Relaxed surfaces of PtIr2 (P-3m1)

Miller indices refer to the conventional cell with roughly a = 2.7 Å, c = 13.5 Å. A slab's termination, or an adsorbate's site, needn't be the most stable one. Unless it was free, the lattice is the bulk crystal's, which may come from another functional.

A (0001) slab with F added as an adsorbate (FIr28Pt14), relaxed in RPBE with the first 21 atoms held:
43
Lattice="-1.3841 7.1922 0 -6.9207 2.3974 0 0 0 25.5585" pbc="T T F"
Pt -2.768 1.598 5.91
Pt -6.921 3.996 5.91
Pt -4.152 3.996 5.91
Pt -1.384 3.996 5.91
Pt -5.537 6.393 5.91
Pt -2.768 6.393 5.91
Pt -6.921 8.79 5.91
Ir 0 0 8.229
Ir -4.152 2.397 8.229
Ir -1.384 2.397 8.229
Ir -5.537 4.795 8.229
Ir -2.768 4.795 8.229
Ir -6.921 7.192 8.229
Ir -4.152 7.192 8.229
Ir -1.384 0.799 10.401
Ir -5.537 3.197 10.401
Ir -2.768 3.197 10.401
Ir -6.921 5.594 10.401
Ir -4.152 5.594 10.401
Ir -1.384 5.594 10.401
Ir -5.537 7.991 10.401
Ir -2.769 1.596 12.654
Ir -6.92 3.995 12.666
Ir -4.153 3.995 12.666
Ir -1.384 3.996 12.653
Ir -5.534 6.394 12.654
Ir -2.77 6.395 12.654
Ir -6.921 8.792 12.666
Ir -1.389 2.399 14.826
Ir -2.765 4.798 14.826
Ir -6.92 7.188 14.826
Ir -4.152 7.192 14.817
Ir -6.909 2.4 14.853
Ir -4.161 2.406 14.853
Ir -5.54 4.783 14.853
Pt -1.397 0.797 17.141
Pt -2.754 3.196 17.144
Pt -6.928 5.607 17.144
Pt -4.147 5.606 17.141
Pt -1.392 5.582 17.144
Pt -5.528 7.981 17.141
Pt -5.537 3.197 17.197
F -5.537 3.197 19.203

A (0001) slab with F added as an adsorbate (FIr28Pt14), relaxed in RPBE with the first 21 atoms held:
43
Lattice="-1.3841 7.1922 0 -6.9207 2.3974 0 0 0 25.5585" pbc="T T F"
Pt -2.768 1.598 5.91
Pt -6.921 3.996 5.91
Pt -4.152 3.996 5.91
Pt -1.384 3.996 5.91
Pt -5.537 6.393 5.91
Pt -2.768 6.393 5.91
Pt -6.921 8.79 5.91
Ir 0 0 8.229
Ir -4.152 2.397 8.229
Ir -1.384 2.397 8.229
Ir -5.537 4.795 8.229
Ir -2.768 4.795 8.229
Ir -6.921 7.192 8.229
Ir -4.152 7.192 8.229
Ir -1.384 0.799 10.401
Ir -5.537 3.197 10.401
Ir -2.768 3.197 10.401
Ir -6.921 5.594 10.401
Ir -4.152 5.594 10.401
Ir -1.384 5.594 10.401
Ir -5.537 7.991 10.401
Ir -2.768 1.598 12.652
Ir -6.919 3.989 12.654
Ir -4.148 4 12.654
Ir -1.38 4.003 12.663
Ir -5.543 6.395 12.654
Ir -2.764 6.386 12.663
Ir -6.929 8.791 12.663
Ir -4.154 2.4 14.816
Ir -1.381 2.397 14.816
Ir -5.537 4.795 14.82
Ir -4.154 7.19 14.816
Ir -0.023 0.013 14.852
Ir -2.768 4.769 14.852
Ir -6.898 7.206 14.852
Pt -1.353 0.785 17.127
Pt -5.531 3.2 17.137
Pt -2.771 3.23 17.127
Pt -6.921 5.587 17.137
Pt -4.158 5.597 17.137
Pt -5.564 7.972 17.127
Pt -1.384 5.594 17.161
F -2.768 1.598 18.92
